Relaxed structures: Sr2CaBN3

In Sr2CaBN3, every Ca atom was replaced by Mg or Ba. Each began in the structure of Sr2CaBN3, and the atoms and the lattice relaxed within its symmetry.

Sr2CaBN3 (P4/mmm), relaxed in rSCAN (GPAW):
{"group": "P4/mmm", "cell": {"a": 3.716, "c": 8.387}, "sites": [["B", "1d", 0.5, 0.5, 0.5], ["Ca", "1c", 0.5, 0.5, 0], ["N", "1a", 0, 0, 0], ["N", "2h", 0.5, 0.5, 0.3395], ["Sr", "2g", 0, 0, 0.2852]]}

Sr2MgBN3 (P4/mmm), unstable to distortion according to a learned potential, relaxed in PBEsol (Quantum ESPRESSO):
{"group": "P4/mmm", "cell": {"a": 3.484, "c": 8.943}, "sites": [["B", "1d", 0.5, 0.5, 0.5], ["Mg", "1c", 0.5, 0.5, 0], ["N", "1a", 0, 0, 0], ["N", "2h", 0.5, 0.5, 0.3492], ["Sr", "2g", 0, 0, 0.277]]}

Sr2MgBN3 (P4/mmm), unstable to distortion according to a learned potential, relaxed in rSCAN (GPAW):
{"group": "P4/mmm", "cell": {"a": 3.499, "c": 9.07}, "sites": [["B", "1d", 0.5, 0.5, 0.5], ["Mg", "1c", 0.5, 0.5, 0], ["N", "1a", 0, 0, 0], ["N", "2h", 0.5, 0.5, 0.3524], ["Sr", "2g", 0, 0, 0.2774]]}

Sr2BaBN3 (P4/mmm), relaxed in rSCAN (GPAW):
{"group": "P4/mmm", "cell": {"a": 3.961, "c": 8.541}, "sites": [["B", "1d", 0.5, 0.5, 0.5], ["Ba", "1c", 0.5, 0.5, 0], ["N", "1a", 0, 0, 0], ["N", "2h", 0.5, 0.5, 0.342], ["Sr", "2g", 0, 0, 0.285]]}
